Relaxed structures: P63/mmc Mg(0001) on Aem2 Bi2TeO5(100)

5 cells of Mg(0001) on 1 of Bi2TeO5(100), with [1-100] along [001]; the film is strained by +4.7% and +1.0% in the plane and −1.3% along its normal. The learned potential PET-MAD placed the film on the substrate, for up to three pairs of terminations. DFT then relaxed up to 6 Å on each side of the interface, with the rest of the substrate held and the rest of the film rigid, and the same atoms of each slab alone.

The interface (Bi16Mg25O40Te8), relaxed in r2SCAN+rVV10:
89
Lattice="5.4944 0 0 2.7472 8.2197 0 0 0 48" pbc="T T F"
O 1.599 2.393 6.981
O 7.108 5.812 6.983
Bi 5.737 4.11 7.564
Te 2.973 1.324 7.678
Te 2.977 6.899 7.676
O 4.063 2.601 8.519
O 4.079 5.635 8.522
O 2.122 0.672 9.209
O 7.615 7.555 9.203
O 6.392 4.103 9.502
Bi 2.832 4.109 10.541
Bi 5.724 1.394 10.666
Bi 5.723 6.827 10.667
O 1.771 2.643 11.718
O 7.265 5.577 11.718
O 1.351 0 11.928
O 4.098 0 11.928
O 4.518 2.643 12.137
O 4.518 5.577 12.137
Bi 2.979 1.397 13.19
Bi 2.979 6.823 13.19
Bi 5.573 4.11 13.316
O 3.633 4.11 14.337
O 4.872 0.735 14.659
O 4.872 7.485 14.659
O 1.323 2.611 15.339
O 6.817 5.608 15.339
Te 5.772 1.31 16.183
Te 5.772 6.91 16.183
Bi 2.903 4.11 16.266
O 4.426 2.386 16.931
O 4.426 5.833 16.931
O 1.679 2.386 18.445
O 7.174 5.833 18.445
Bi 5.65 4.11 19.111
Te 3.025 1.31 19.193
Te 3.025 6.91 19.193
O 4.07 2.611 20.037
O 4.07 5.608 20.037
O 2.125 0.735 20.717
O 7.62 7.485 20.717
O 6.38 4.11 21.04
Bi 2.825 4.11 22.061
Bi 5.727 1.397 22.186
Bi 5.727 6.823 22.186
O 1.771 2.643 23.239
O 7.265 5.577 23.239
O 1.351 0 23.449
O 4.098 0 23.449
O 4.523 2.635 23.662
O 4.517 5.581 23.651
Bi 2.978 1.395 24.701
Bi 2.98 6.818 24.705
Bi 5.565 4.114 24.834
O 3.631 4.122 25.831
O 4.816 0.728 26.225
O 4.824 7.469 26.204
O 1.292 2.627 26.859
O 6.813 5.627 26.871
Te 5.787 1.278 27.732
Bi 2.846 4.117 27.749
Te 5.784 6.959 27.732
O 4.427 2.375 28.504
O 4.442 5.843 28.508
Mg 4.316 2.401 30.526
Mg 4.317 5.822 30.53
Mg 1.568 0.844 30.975
Mg 1.602 4.115 30.977
Mg 7.079 7.385 30.972
Mg 5.082 4.098 33.297
Mg 5.121 0.848 33.429
Mg 5.116 7.354 33.411
Mg 2.4 2.449 33.468
Mg 2.397 5.756 33.478
Mg 1.52 0.814 35.974
Mg 4.267 2.458 35.974
Mg 1.52 4.102 35.974
Mg 4.267 5.746 35.974
Mg 7.014 7.39 35.974
Mg 5.136 0.811 38.535
Mg 2.389 2.454 38.535
Mg 5.136 4.098 38.535
Mg 2.389 5.742 38.535
Mg 5.136 7.386 38.535
Mg 1.519 0.814 41.111
Mg 4.266 2.458 41.111
Mg 1.519 4.101 41.111
Mg 4.266 5.745 41.111
Mg 7.014 7.389 41.111

The strained slab of P63/mmc Mg(0001) alone (Mg25), relaxed in r2SCAN+rVV10:
25
Lattice="5.4944 0 0 2.7472 8.2197 0 0 0 24" pbc="T T F"
Mg 1.521 0.829 6.866
Mg 4.268 2.471 6.867
Mg 1.522 4.114 6.871
Mg 4.269 5.758 6.87
Mg 7.014 7.405 6.867
Mg 5.127 0.827 9.44
Mg 2.38 2.47 9.441
Mg 5.124 4.112 9.443
Mg 2.375 5.758 9.44
Mg 5.125 7.403 9.443
Mg 1.522 0.827 11.996
Mg 4.269 2.471 11.996
Mg 1.522 4.115 11.996
Mg 4.269 5.759 11.996
Mg 7.016 7.403 11.996
Mg 5.138 0.823 14.557
Mg 2.39 2.467 14.557
Mg 5.138 4.111 14.557
Mg 2.39 5.755 14.557
Mg 5.138 7.399 14.557
Mg 1.521 0.826 17.134
Mg 4.268 2.47 17.134
Mg 1.521 4.114 17.134
Mg 4.268 5.758 17.134
Mg 7.016 7.402 17.134
